Relaxed surfaces of Mn3WO6 (R-3)

Miller indices refer to the conventional cell with roughly a = 8.9 Å, c = 10.5 Å. A slab's termination, or an adsorbate's site, needn't be the most stable one. Unless it was free, the lattice is the bulk crystal's, which may come from another functional.

A (11-20) slab (12 Mn, 24 O and 4 W atoms, net moment 20 μB), relaxed in r2SCAN+U with the first 18 atoms held:
40
Lattice="6.1999 0 0 -0.3132 8.6639 0 0 0 23.628" pbc="T T F"
O 1.144 4.287 8.978
O 4.101 8.491 8.983
Mn 5.752 2.973 9.192
O 0.083 6.993 9.239
O 3.441 2.73 9.318
Mn 2.716 0.825 9.711
O 0.554 1.037 9.871
O 3.393 5.306 9.941
Mn 1.352 5.974 10.574
Mn 4.426 7.001 10.564
O 2.385 7.668 11.196
O 5.538 3.274 11.266
Mn 3.375 3.486 11.427
O 2.651 1.581 11.82
Mn 0.339 1.338 11.946
O 5.695 5.982 11.898
O 4.947 0.024 12.159
O 1.677 4.484 12.154
Mn 1.436 1.848 6.621
O 2.589 3.299 6.772
O 5.316 7.583 6.856
Mn 3.254 7.596 7.228
O 2.318 5.891 7.35
O 5.865 1.639 7.463
O 1.869 0.109 7.606
Mn 0.262 5.696 7.584
O 4.771 4.606 7.747
W 3.033 4.312 8.262
W 5.873 8.628 8.326
W -0.095 4.347 12.812
W 3.059 0 12.876
O 1.009 8.367 13.39
O 4.221 4.202 13.532
Mn 5.516 7.28 13.554
O 0.226 2.672 13.676
O 3.46 7.084 13.789
Mn 2.522 5.381 13.909
O 0.461 5.391 14.282
O 3.502 1.013 14.366
Mn 4.657 2.461 14.518

A (11-20) slab (12 Mn, 24 O and 4 W atoms, net moment 20 μB), relaxed in r2SCAN+U with the first 11 atoms held:
40
Lattice="6.1999 0 0 -0.3132 8.6639 0 0 0 23.628" pbc="T T F"
Mn 1.436 1.848 6.616
O 2.589 3.299 6.766
O 5.316 7.583 6.851
Mn 3.254 7.596 7.223
O 2.318 5.891 7.345
O 5.865 1.639 7.458
O 1.869 0.109 7.601
Mn 0.262 5.696 7.579
O 4.771 4.606 7.742
W 3.033 4.312 8.256
W 5.873 8.628 8.321
O 1.155 4.258 8.971
O 4.103 8.488 9.012
Mn 5.755 2.973 9.191
O 3.491 2.727 9.297
O 0.155 7.038 9.256
Mn 2.719 0.805 9.827
O 0.584 1.032 9.843
O 3.362 5.303 9.941
Mn 1.419 5.985 10.516
Mn 4.382 7.019 10.633
O 2.447 7.68 11.221
O 5.528 3.265 11.303
Mn 3.404 3.469 11.328
O 2.627 1.571 11.882
O 5.646 5.92 11.858
Mn 0.372 1.316 11.951
O 1.714 4.462 12.106
O 4.959 0.062 12.216
W -0.049 4.337 12.8
W 2.767 8.663 12.953
O 1.025 8.344 13.412
Mn 5.545 7.233 13.546
O 4.279 4.2 13.578
O 0.271 2.676 13.682
O 3.483 7.072 13.805
Mn 2.577 5.337 13.88
O 0.52 5.425 14.239
O 3.506 1.006 14.435
Mn 4.693 2.45 14.507

A (11-20) slab with H added as an adsorbate (1 H, 12 Mn, 24 O and 4 W atoms, net moment 21 μB), relaxed in r2SCAN+U with the first 11 atoms held:
41
Lattice="6.1999 0 0 -0.3132 8.6639 0 0 0 23.628" pbc="T T F"
Mn 1.436 1.848 6.616
O 2.589 3.299 6.766
O 5.316 7.583 6.851
Mn 3.254 7.596 7.223
O 2.318 5.891 7.345
O 5.865 1.639 7.458
O 1.869 0.109 7.601
Mn 0.262 5.696 7.579
O 4.771 4.606 7.742
W 3.033 4.312 8.256
W 5.873 8.628 8.321
O 1.168 4.246 8.964
O 4.097 8.455 9.009
Mn 5.751 2.993 9.228
O 3.532 2.745 9.3
O 0.178 7.025 9.263
Mn 2.731 0.847 9.831
O 0.517 1.007 9.869
O 3.345 5.3 9.945
Mn 4.44 6.894 10.523
Mn 1.431 6.016 10.57
O 5.584 3.389 11.347
O 2.637 7.73 11.255
Mn 3.403 3.518 11.383
O 2.535 1.673 11.792
O 5.665 6.11 11.927
Mn 0.411 1.507 11.961
O 1.716 4.603 12.153
W 3.001 0.06 12.944
O 4.881 0.687 12.855
W -0.07 4.471 12.911
O 0.956 8.533 13.446
O 4.29 4.233 13.534
Mn 5.511 7.388 13.653
O 0.384 2.883 13.823
Mn 2.62 5.458 13.879
O 3.52 7.195 13.923
Mn 4.737 2.238 14.286
O 0.514 5.613 14.273
O 3.08 1.302 14.754
H 2.244 1.784 14.813

A (11-20) slab with H added as an adsorbate (1 H, 12 Mn, 24 O and 4 W atoms, net moment 21 μB), relaxed in r2SCAN+U with the first 11 atoms held:
41
Lattice="6.1999 0 0 -0.3132 8.6639 0 0 0 23.628" pbc="T T F"
Mn 1.436 1.848 6.616
O 2.589 3.299 6.766
O 5.316 7.583 6.851
Mn 3.254 7.596 7.223
O 2.318 5.891 7.345
O 5.865 1.639 7.458
O 1.869 0.109 7.601
Mn 0.262 5.696 7.579
O 4.771 4.606 7.742
W 3.033 4.312 8.256
W 5.873 8.628 8.321
O 1.154 4.266 8.957
O 4.122 8.492 9.073
Mn 5.741 3.019 9.177
O 3.484 2.756 9.324
O 0.189 7.063 9.286
O 0.672 1.059 9.779
Mn 2.774 0.834 9.875
O 3.334 5.376 9.899
Mn 1.413 5.99 10.573
Mn 4.382 6.987 10.673
O 5.518 3.19 11.296
Mn 3.426 3.521 11.394
O 2.547 7.736 11.471
Mn 0.41 1.471 11.728
O 2.619 1.576 11.935
O 5.568 5.861 11.875
O 1.769 4.575 12.114
O 5.228 0.146 12.452
W -0.008 4.278 12.867
W 3.102 0.124 13.142
Mn 5.635 7.089 13.529
O 4.137 4.097 13.569
O 0.341 2.782 13.853
Mn 2.574 5.467 13.894
O 3.532 7.222 13.945
O 1.104 8.617 13.87
H 4.003 3.224 13.988
O 0.593 5.586 14.242
Mn 5.841 1.02 14.331
O 3.861 1.269 14.371

A (11-20) slab with H added as an adsorbate (1 H, 12 Mn, 24 O and 4 W atoms, net moment 21 μB), relaxed in r2SCAN+U with the first 11 atoms held:
41
Lattice="6.1999 0 0 -0.3132 8.6639 0 0 0 23.628" pbc="T T F"
Mn 1.436 1.848 6.616
O 2.589 3.299 6.766
O 5.316 7.583 6.851
Mn 3.254 7.596 7.223
O 2.318 5.891 7.345
O 5.865 1.639 7.458
O 1.869 0.109 7.601
Mn 0.262 5.696 7.579
O 4.771 4.606 7.742
W 3.033 4.312 8.256
W 5.873 8.628 8.321
O 1.154 4.23 8.949
O 4.099 8.437 9.057
Mn 5.773 2.967 9.241
O 0.258 7.074 9.24
O 3.537 2.738 9.28
Mn 2.715 0.918 9.573
O 0.595 1.029 9.839
O 3.332 5.292 9.923
Mn 1.363 5.839 10.6
Mn 4.401 6.892 10.704
O 5.523 3.144 11.327
Mn 3.455 3.436 11.378
O 2.73 1.362 11.638
O 5.786 5.862 11.801
Mn 0.285 1.293 11.997
O 2.634 7.02 11.965
O 1.701 4.21 12.094
O 4.675 8.543 12.16
W 3.172 0.099 12.912
W -0.056 4.202 12.913
O 1.093 8.522 13.418
O 4.306 4.272 13.494
Mn 5.767 7.174 13.494
Mn 2.651 5.555 13.577
O 0.148 2.614 13.806
O 0.617 5.419 14.174
O 3.71 1.142 14.258
O 3.73 7.209 14.338
Mn 4.628 2.729 15.124
H 3.659 7.534 15.241

A (11-20) slab with H added as an adsorbate (1 H, 12 Mn, 24 O and 4 W atoms, net moment 21 μB), relaxed in r2SCAN+U with the first 11 atoms held:
41
Lattice="6.1999 0 0 -0.3132 8.6639 0 0 0 23.628" pbc="T T F"
Mn 1.436 1.848 6.616
O 2.589 3.299 6.766
O 5.316 7.583 6.851
Mn 3.254 7.596 7.223
O 2.318 5.891 7.345
O 5.865 1.639 7.458
O 1.869 0.109 7.601
Mn 0.262 5.696 7.579
O 4.771 4.606 7.742
W 3.033 4.312 8.256
W 5.873 8.628 8.321
O 1.169 4.219 8.938
O 4.101 8.482 9.01
Mn 5.745 3.004 9.226
O 3.534 2.758 9.345
O 0.183 7.036 9.265
Mn 2.737 0.85 9.857
O 0.548 1.02 9.858
O 3.344 5.343 9.912
Mn 4.42 6.932 10.521
Mn 1.454 6.103 10.615
O 2.66 7.804 11.289
O 5.562 3.317 11.412
Mn 3.367 3.522 11.415
Mn 0.315 1.451 11.895
O 2.484 1.623 11.864
O 5.685 6.14 11.899
O 1.756 4.669 12.102
O 4.87 0.588 12.81
W -0.097 4.505 12.889
W 2.925 0.101 13.049
O 0.897 8.297 13.349
O 4.242 4.117 13.619
Mn 5.376 7.359 13.559
O 0.37 2.652 13.883
Mn 2.616 5.36 13.902
O 3.379 7.217 13.911
Mn 4.637 2.176 14.311
H 1.221 2.369 14.268
O 0.566 5.389 14.355
O 2.926 1.267 14.501

A (11-20) slab with H added as an adsorbate (1 H, 12 Mn, 24 O and 4 W atoms, net moment 21 μB), relaxed in r2SCAN+U with the first 11 atoms held:
41
Lattice="6.1999 0 0 -0.3132 8.6639 0 0 0 23.628" pbc="T T F"
Mn 1.436 1.848 6.616
O 2.589 3.299 6.766
O 5.316 7.583 6.851
Mn 3.254 7.596 7.223
O 2.318 5.891 7.345
O 5.865 1.639 7.458
O 1.869 0.109 7.601
Mn 0.262 5.696 7.579
O 4.771 4.606 7.742
W 3.033 4.312 8.256
W 5.873 8.628 8.321
O 1.154 4.234 8.95
O 4.101 8.465 9.024
Mn 5.747 2.985 9.25
O 0.194 7.029 9.241
O 3.518 2.742 9.311
Mn 2.716 0.875 9.768
O 0.55 1.003 9.878
O 3.328 5.299 9.921
Mn 4.479 6.836 10.476
Mn 1.372 5.916 10.584
O 2.661 7.684 11.257
O 5.552 3.342 11.358
Mn 3.41 3.49 11.44
O 2.595 1.564 11.823
O 5.725 6.105 11.85
Mn 0.402 1.496 12.02
O 1.761 4.563 12.134
O 4.872 0.577 12.871
W -0.085 4.386 12.948
W 2.712 8.616 12.867
O 0.961 8.412 13.319
O 4.23 4.087 13.632
Mn 5.529 7.252 13.551
O 0.346 2.714 13.864
Mn 2.606 5.312 13.903
O 3.434 7.159 13.851
O 0.533 5.544 14.281
Mn 4.72 2.155 14.377
O 2.984 1.219 14.584
H 2.132 1.681 14.626

A (11-20) slab with H added as an adsorbate (1 H, 12 Mn, 24 O and 4 W atoms, net moment 19 μB), relaxed in r2SCAN+U with the first 11 atoms held:
41
Lattice="6.1999 0 0 -0.3132 8.6639 0 0 0 23.628" pbc="T T F"
Mn 1.436 1.848 6.616
O 2.589 3.299 6.766
O 5.316 7.583 6.851
Mn 3.254 7.596 7.223
O 2.318 5.891 7.345
O 5.865 1.639 7.458
O 1.869 0.109 7.601
Mn 0.262 5.696 7.579
O 4.771 4.606 7.742
W 3.033 4.312 8.256
W 5.873 8.628 8.321
O 1.169 4.21 8.936
O 4.103 8.482 9.015
Mn 5.747 2.996 9.225
O 3.544 2.763 9.346
O 0.184 7.035 9.259
Mn 2.746 0.858 9.86
O 0.556 1.018 9.855
O 3.331 5.346 9.917
Mn 4.408 6.938 10.538
Mn 1.447 6.121 10.62
O 2.651 7.808 11.302
O 5.582 3.294 11.408
Mn 3.35 3.553 11.409
Mn 0.345 1.415 11.9
O 2.506 1.639 11.856
O 5.644 6.14 11.9
O 1.729 4.679 12.103
O 4.887 0.592 12.798
W -0.112 4.49 12.861
W 2.961 0.126 13.062
O 0.919 8.34 13.363
O 4.182 4.182 13.54
Mn 5.424 7.338 13.618
O 0.424 2.671 13.885
Mn 2.567 5.413 13.88
O 3.394 7.24 13.931
Mn 4.659 2.28 14.221
H 1.289 2.397 14.241
O 0.47 5.457 14.33
O 2.977 1.321 14.49

A (11-20) slab (12 Mn, 24 O and 4 W atoms, net moment 20 μB), relaxed in r2SCAN+U with the first 11 atoms held:
40
Lattice="6.1999 0 0 -0.3132 8.6639 0 0 0 23.628" pbc="T T F"
Mn 1.436 1.848 6.616
O 2.589 3.299 6.766
O 5.316 7.583 6.851
Mn 3.254 7.596 7.223
O 2.318 5.891 7.345
O 5.865 1.639 7.458
O 1.869 0.109 7.601
Mn 0.262 5.696 7.579
O 4.771 4.606 7.742
W 3.033 4.312 8.256
W 5.873 8.628 8.321
O 1.165 4.241 8.942
O 4.106 8.48 9.013
Mn 5.752 2.999 9.201
O 3.507 2.743 9.319
O 0.175 7.034 9.266
Mn 2.741 0.827 9.869
O 0.569 1.022 9.853
O 3.33 5.318 9.938
Mn 4.398 6.936 10.546
Mn 1.441 6.084 10.595
O 5.549 3.364 11.305
O 2.627 7.773 11.277
Mn 3.376 3.523 11.363
Mn 0.391 1.464 11.914
O 2.553 1.632 11.89
O 5.623 6.063 11.891
O 1.688 4.585 12.116
O 4.93 0.55 12.707
W -0.1 4.427 12.867
W 2.986 0.106 13.071
O 0.937 8.381 13.367
O 4.259 4.201 13.518
Mn 5.459 7.33 13.571
O 0.354 2.831 13.732
O 3.419 7.169 13.849
Mn 2.572 5.374 13.883
Mn 4.761 2.164 14.239
O 0.483 5.554 14.246
O 3.166 1.147 14.568
